Relaxed surfaces of Hf7RbN8 (P-3m1)

Miller indices refer to the conventional cell with roughly a = 3.2 Å, c = 22.6 Å. A slab's termination, or an adsorbate's site, needn't be the most stable one. Unless it was free, the lattice is the bulk crystal's, which may come from another functional.

A (0001) slab (14 Hf, 16 N and 2 Rb atoms), relaxed in r2SCAN:
32
Lattice="3.2098 0 0 0 5.5596 0 0 0 38.5261" pbc="T T F"
Rb 0 5.477 8.091
N 1.605 0.9 10.233
N 0 3.729 10.283
Hf 0 1.862 11.154
Hf 1.605 4.623 11.241
N 0 0.009 12.678
N 1.605 2.767 12.661
Hf 1.605 0.927 14.005
Hf 0 3.702 14.014
N 1.605 2.779 15.413
N 0 5.559 15.418
Hf 0 1.853 16.601
Hf 1.605 4.632 16.603
N 1.605 0.927 17.949
N 0 3.704 17.947
Hf 1.605 2.782 19.263
Hf 0 5.558 19.263
N 0 1.853 20.577
N 1.605 4.635 20.579
Hf 1.605 0.927 21.926
Hf 0 3.708 21.923
N 0 0.001 23.113
N 1.605 2.781 23.108
Hf 0 1.853 24.521
Hf 1.605 4.638 24.512
N 1.605 2.77 25.848
N 0 0.013 25.865
Hf 0 3.717 27.285
Hf 1.605 0.918 27.372
N 1.605 4.61 28.243
N 0 1.88 28.293
Rb 1.605 2.862 30.435

A (10-10) slab (28 Hf, 32 N and 4 Rb atoms), relaxed in r2SCAN with the first 40 atoms held:
64
Lattice="3.2098 0 0 0 22.6261 0 0 0 31.6523" pbc="T T F"
N 1.605 1.32 12.583
N 1.605 9.02 12.583
Hf 1.605 14.597 12.583
Hf 1.605 19.981 12.583
Hf 0 2.645 13.51
Hf 0 8.029 13.51
N 0 13.606 13.51
Hf 0 17.382 13.51
N 0 21.306 13.51
Hf 1.605 0 14.436
N 1.605 3.847 14.436
N 1.605 6.606 14.436
Rb 1.605 11.313 14.436
N 1.605 16.02 14.436
N 1.605 18.779 14.436
N 0 1.32 15.363
Hf 0 5.244 15.363
N 0 9.02 15.363
Hf 0 14.597 15.363
Hf 0 19.981 15.363
Hf 1.605 2.645 16.289
Hf 1.605 8.029 16.289
N 1.605 13.606 16.289
Hf 1.605 17.382 16.289
N 1.605 21.306 16.289
Hf 0 0 17.216
N 0 3.847 17.216
N 0 6.606 17.216
Rb 0 11.313 17.216
N 0 16.02 17.216
N 0 18.779 17.216
N 1.605 1.32 18.143
Hf 1.605 5.244 18.143
N 1.605 9.02 18.143
Hf 1.605 14.597 18.143
Hf 1.605 19.981 18.143
Hf 0 2.645 19.069
Hf 0 8.029 19.069
N 0 13.606 19.069
N 0 21.306 19.069
Hf 0 17.53 8.199
N 1.605 16.157 8.82
N 1.605 18.941 8.847
Hf 0 14.859 9.889
Hf 0 20.064 9.916
N 1.605 13.767 10.591
N 1.605 21.416 10.729
Hf 1.605 17.482 10.759
Rb 0 10.835 11.073
N 0 16.041 11.634
N 0 18.821 11.638
Hf 0 22.594 11.783
Hf 1.605 0.032 19.869
N 1.605 3.805 20.015
N 1.605 6.585 20.018
Rb 1.605 11.791 20.579
N 0 1.21 20.923
Hf 0 5.144 20.893
N 0 8.859 21.061
Hf 1.605 2.562 21.736
Hf 1.605 7.767 21.763
N 0 3.685 22.805
N 0 6.47 22.832
Hf 1.605 5.096 23.453

A (10-10) slab (42 Hf, 48 N and 6 Rb atoms), relaxed in r2SCAN with the first 42 atoms held:
96
Lattice="3.2098 0 0 0 22.6261 0 0 0 37.2119" pbc="T T F"
N 0 1.32 15.363
Hf 0 5.244 15.363
N 0 9.02 15.363
Hf 0 14.597 15.363
Hf 0 19.981 15.363
Hf 1.605 2.645 16.289
Hf 1.605 8.029 16.289
N 1.605 13.606 16.289
Hf 1.605 17.382 16.289
N 1.605 21.306 16.289
Hf 0 0 17.216
N 0 3.847 17.216
N 0 6.606 17.216
Rb 0 11.313 17.216
N 0 16.02 17.216
N 0 18.779 17.216
N 1.605 1.32 18.143
Hf 1.605 5.244 18.143
N 1.605 9.02 18.143
Hf 1.605 14.597 18.143
Hf 1.605 19.981 18.143
Hf 0 2.645 19.069
Hf 0 8.029 19.069
N 0 13.606 19.069
Hf 0 17.382 19.069
N 0 21.306 19.069
Hf 1.605 0 19.996
N 1.605 3.847 19.996
N 1.605 6.606 19.996
Rb 1.605 11.313 19.996
N 1.605 16.02 19.996
N 1.605 18.779 19.996
N 0 1.32 20.922
Hf 0 5.244 20.922
N 0 9.02 20.922
Hf 0 14.597 20.922
Hf 0 19.981 20.922
Hf 1.605 2.645 21.849
Hf 1.605 8.029 21.849
N 1.605 13.606 21.849
Hf 1.605 17.382 21.849
N 1.605 21.306 21.849
Hf 0 17.522 8.23
N 1.605 16.133 8.851
N 1.605 18.921 8.89
Hf 0 14.841 9.894
Hf 0 20.037 9.963
N 1.605 13.706 10.584
Hf 1.605 17.462 10.791
N 1.605 21.391 10.763
Rb 0 10.85 10.991
N 0 16.006 11.64
N 0 18.818 11.691
Hf 0 22.595 11.815
N 1.605 1.362 12.513
N 1.605 8.929 12.603
Hf 1.605 14.511 12.579
Hf 1.605 20.004 12.662
Hf 0 8.066 13.518
N 0 13.582 13.478
Hf 0 17.362 13.521
N 0 21.305 13.539
Hf 0 2.497 13.606
Rb 1.605 11.264 14.255
N 1.605 3.782 14.428
N 1.605 15.984 14.392
N 1.605 18.754 14.453
Hf 1.605 22.619 14.453
N 1.605 6.565 14.599
N 0 16.061 22.613
Hf 0 0.007 22.759
N 0 3.872 22.759
N 0 6.642 22.82
N 0 18.844 22.784
Rb 0 11.362 22.957
Hf 1.605 20.129 23.606
N 1.605 1.321 23.672
Hf 1.605 5.264 23.691
N 1.605 9.044 23.734
Hf 1.605 14.56 23.694
Hf 0 2.622 24.55
Hf 0 8.115 24.632
N 0 13.697 24.609
N 0 21.264 24.698
Hf 1.605 0.032 25.397
N 1.605 3.808 25.521
N 1.605 6.62 25.572
Rb 1.605 11.776 26.221
N 0 1.235 26.449
Hf 0 5.164 26.421
N 0 8.921 26.628
Hf 1.605 2.589 27.249
Hf 1.605 7.785 27.318
N 0 3.705 28.322
N 0 6.493 28.36
Hf 1.605 5.104 28.982

A (01-12) slab (28 Hf, 32 N and 4 Rb atoms), relaxed in r2SCAN with the first 26 atoms held:
64
Lattice="3.2098 0 0 0 23.2991 0 0 0 28.6944" pbc="T T F"
N 1.605 4.399 12.079
N 0 22.46 12.413
Hf 0 5.977 12.646
Hf 1.605 8.903 12.881
Hf 1.605 0.663 12.997
Rb 0 12.313 12.997
Hf 1.605 15.723 13.114
Hf 0 18.648 13.349
N 0 2.166 13.582
N 1.605 20.226 13.915
N 0 7.742 14.121
Hf 1.605 3.675 14.166
N 0 14.982 14.25
N 1.605 10.307 14.444
Hf 0 21.615 14.529
N 1.605 17.547 14.574
N 0 5.063 14.779
N 1.605 23.123 15.112
Hf 1.605 6.641 15.345
Hf 0 9.566 15.581
Hf 0 1.327 15.697
Rb 1.605 12.976 15.697
Hf 0 16.386 15.813
Hf 1.605 19.312 16.049
N 1.605 2.829 16.282
N 0 20.89 16.615
Hf 0 17.553 8.174
N 1.605 19.065 8.487
N 1.605 16.34 9.105
N 1.605 8.706 9.174
Hf 0 20.413 9.252
Rb 1.605 11.256 9.604
N 1.605 21.917 9.701
Hf 0 8.167 10.203
Hf 0 0.028 10.436
Hf 0 15.368 10.43
Hf 1.605 18.102 10.676
N 1.605 1.558 10.831
N 0 19.63 11.215
N 1.605 14.413 11.383
Hf 0 2.92 11.588
N 1.605 7.053 11.664
N 0 9.641 11.731
N 0 16.896 11.863
Hf 1.605 21.024 11.883
Hf 0 4.265 16.811
N 1.605 8.393 16.832
N 1.605 15.648 16.964
N 0 18.236 17.03
Hf 1.605 22.369 17.107
N 0 10.876 17.312
N 1.605 5.659 17.479
N 0 0.432 17.863
Hf 0 7.187 18.018
Hf 1.605 1.962 18.258
Hf 1.605 9.921 18.264
Hf 1.605 17.123 18.491
N 0 3.372 18.994
Rb 0 14.034 19.09
Hf 1.605 4.876 19.442
N 0 16.583 19.52
N 0 8.949 19.589
N 0 6.224 20.207
Hf 1.605 7.736 20.52

A (01-11) slab (28 Hf, 32 N and 4 Rb atoms), relaxed in r2SCAN with the first 35 atoms held:
64
Lattice="3.2098 0 0 -1.6049 22.7962 0 0 0 30.2557" pbc="T T F"
Hf 1.605 20.622 12.232
Rb 0 11.907 12.369
Hf 1.605 3.191 12.506
N 0 7.235 12.943
Hf 1.605 15.279 12.888
N 0 22.051 12.99
N 0 4.496 13.279
Hf 0 18.156 13.468
N 1.605 9.744 13.568
Hf 0 0.678 13.748
N 0 14.408 13.929
Hf 1.605 5.996 14.028
N 1.605 19.656 14.217
N 1.605 2.101 14.507
Hf 0 8.873 14.609
N 1.605 16.917 14.554
Hf 0 20.961 14.991
Rb 1.605 12.246 15.128
Hf 0 3.53 15.265
Hf 0 15.618 15.647
N 1.605 7.574 15.702
N 1.605 22.39 15.749
N 1.605 4.835 16.038
Hf 1.605 18.495 16.227
N 0 10.083 16.327
Hf 1.605 1.017 16.507
N 1.605 14.747 16.688
Hf 0 6.335 16.788
N 0 19.995 16.976
N 0 2.44 17.266
N 0 17.256 17.313
Hf 1.605 9.212 17.368
Hf 1.605 21.3 17.75
Rb 0 12.585 17.887
Hf 1.605 3.869 18.024
Hf 0 17.656 8.188
N 1.605 19.134 8.658
N 1.605 16.363 8.976
Hf 0 20.385 9.577
Hf 0 15.209 10.185
N 1.605 21.822 10.223
Hf 1.605 17.919 10.731
N 0 9.341 10.914
Hf 1.605 0.348 11.123
N 1.605 14.234 11.052
N 0 19.359 11.436
N 0 1.84 11.676
Hf 1.605 8.604 11.804
N 0 16.596 11.778
Hf 1.605 15.959 18.389
N 0 7.908 18.487
N 0 22.654 18.58
N 0 5.138 18.82
Hf 0 1.346 19.132
N 1.605 10.299 19.215
Hf 1.605 6.582 19.526
N 0 15.263 19.487
N 1.605 2.672 20.033
Hf 0 9.296 20.079
Hf 0 4.114 20.676
N 1.605 8.137 21.276
Rb 1.605 14.425 21.518
N 1.605 5.365 21.597
Hf 0 6.842 22.071

A (10-11) slab (28 Hf, 32 N and 4 Rb atoms), relaxed in r2SCAN with the first 42 atoms held:
64
Lattice="3.2098 0 0 1.6049 22.7962 0 0 0 31.7236" pbc="T T F"
N 1.605 0.519 12.259
Hf 1.605 16.687 12.378
Rb 3.21 10.551 12.558
N 1.605 20.582 12.857
N 3.21 15.223 13.132
N 1.605 8.162 13.198
Hf 3.21 1.722 13.34
N 3.21 17.961 13.468
Hf 1.605 13.697 13.878
Hf 3.21 21.779 13.937
Hf 3.21 7.066 13.997
N 1.605 2.801 14.406
Hf 1.605 19.041 14.534
N 1.605 5.54 14.743
N 3.21 12.601 14.677
N 3.21 0.18 15.018
Hf 3.21 16.348 15.137
Rb 1.605 10.212 15.317
Hf 3.21 4.075 15.496
N 3.21 20.243 15.616
N 1.605 14.884 15.891
N 3.21 7.823 15.957
Hf 1.605 1.383 16.099
N 1.605 17.622 16.227
Hf 3.21 13.358 16.637
Hf 1.605 21.44 16.696
Hf 1.605 6.727 16.756
N 3.21 2.462 17.165
Hf 3.21 18.702 17.293
N 1.605 12.262 17.436
N 3.21 5.201 17.502
N 3.21 22.637 17.777
Hf 1.605 16.009 17.896
Rb 3.21 9.873 18.076
Hf 1.605 3.736 18.256
N 1.605 19.904 18.375
N 3.21 14.545 18.65
N 1.605 7.484 18.716
Hf 3.21 1.044 18.858
Hf 1.605 13.019 19.396
Hf 3.21 6.388 19.515
Hf 3.21 21.101 19.455
N 3.21 18.571 8.353
Hf 1.605 19.63 9.09
Hf 3.21 17.024 9.767
N 3.21 20.994 10.149
N 1.605 15.595 10.24
N 1.605 18.317 10.726
Hf 3.21 14.246 11.237
Hf 1.605 22.066 11.309
N 1.605 13.078 11.83
Hf 3.21 19.428 11.838
N 1.605 2.083 19.939
N 3.21 12.009 20.181
N 1.605 4.848 20.285
N 1.605 22.166 20.571
Hf 3.21 3.309 20.975
Hf 1.605 0.639 21.504
Rb 1.605 9.933 21.452
N 3.21 6.985 21.593
Hf 1.605 5.814 22.158
N 3.21 1.637 22.701
N 3.21 4.398 23.062
Hf 1.605 2.954 23.506

A (10-13) slab (28 Hf, 32 N and 4 Rb atoms), relaxed in r2SCAN with the first 27 atoms held:
64
Lattice="3.2098 0 0 1.6049 24.114 0 0 0 28.994" pbc="T T F"
N 3.21 13.109 12.212
Hf 1.605 11.453 12.59
N 3.21 10.203 13.116
Rb 1.605 7.731 13.193
N 3.21 15.698 13.167
N 1.605 18.389 13.171
N 3.21 21.187 13.215
N 1.605 23.878 13.219
N 3.21 5.259 13.269
Hf 1.605 4.009 13.796
N 3.21 2.353 14.173
Hf 3.21 13.746 14.422
Hf 1.605 16.505 14.452
Hf 3.21 19.307 14.497
Hf 1.605 22.11 14.542
Hf 1.605 0.755 14.572
N 1.605 12.147 14.821
Hf 3.21 10.492 15.198
N 1.605 9.242 15.725
Rb 3.21 6.77 15.801
N 1.605 14.736 15.775
N 3.21 17.428 15.779
N 1.605 20.225 15.823
N 3.21 22.917 15.827
N 1.605 4.298 15.878
Hf 3.21 3.048 16.404
N 1.605 1.392 16.782
N 3.21 17.313 8.21
N 1.605 20.33 8.313
Hf 1.605 18.349 8.939
Hf 3.21 21.063 9.325
Hf 3.21 15.629 9.378
N 1.605 14.124 9.54
Rb 3.21 8.645 9.957
Hf 3.21 12.604 10.162
N 1.605 11.3 10.44
N 1.605 16.692 10.573
N 3.21 19.366 10.595
N 1.605 6.189 10.702
N 1.605 22.095 10.673
Hf 3.21 5.07 11.205
N 1.605 3.186 11.655
Hf 3.21 17.516 11.849
Hf 1.605 14.74 11.875
Hf 3.21 23.1 11.863
Hf 3.21 1.822 12.044
Hf 1.605 20.281 11.968
Hf 1.605 12.682 16.965
Hf 3.21 15.505 17.003
Hf 3.21 21.097 17.08
Hf 1.605 23.859 17.139
Hf 1.605 18.351 17.18
N 3.21 11.306 17.346
Hf 1.605 9.432 17.789
N 3.21 8.307 18.292
N 3.21 19.26 18.409
N 1.605 21.937 18.412
N 3.21 3.19 18.559
Hf 1.605 1.895 18.835
Rb 1.605 5.871 19.035
N 3.21 0.368 19.492
Hf 3.21 22.988 19.63
Hf 1.605 20.325 19.753
N 3.21 21.197 20.701
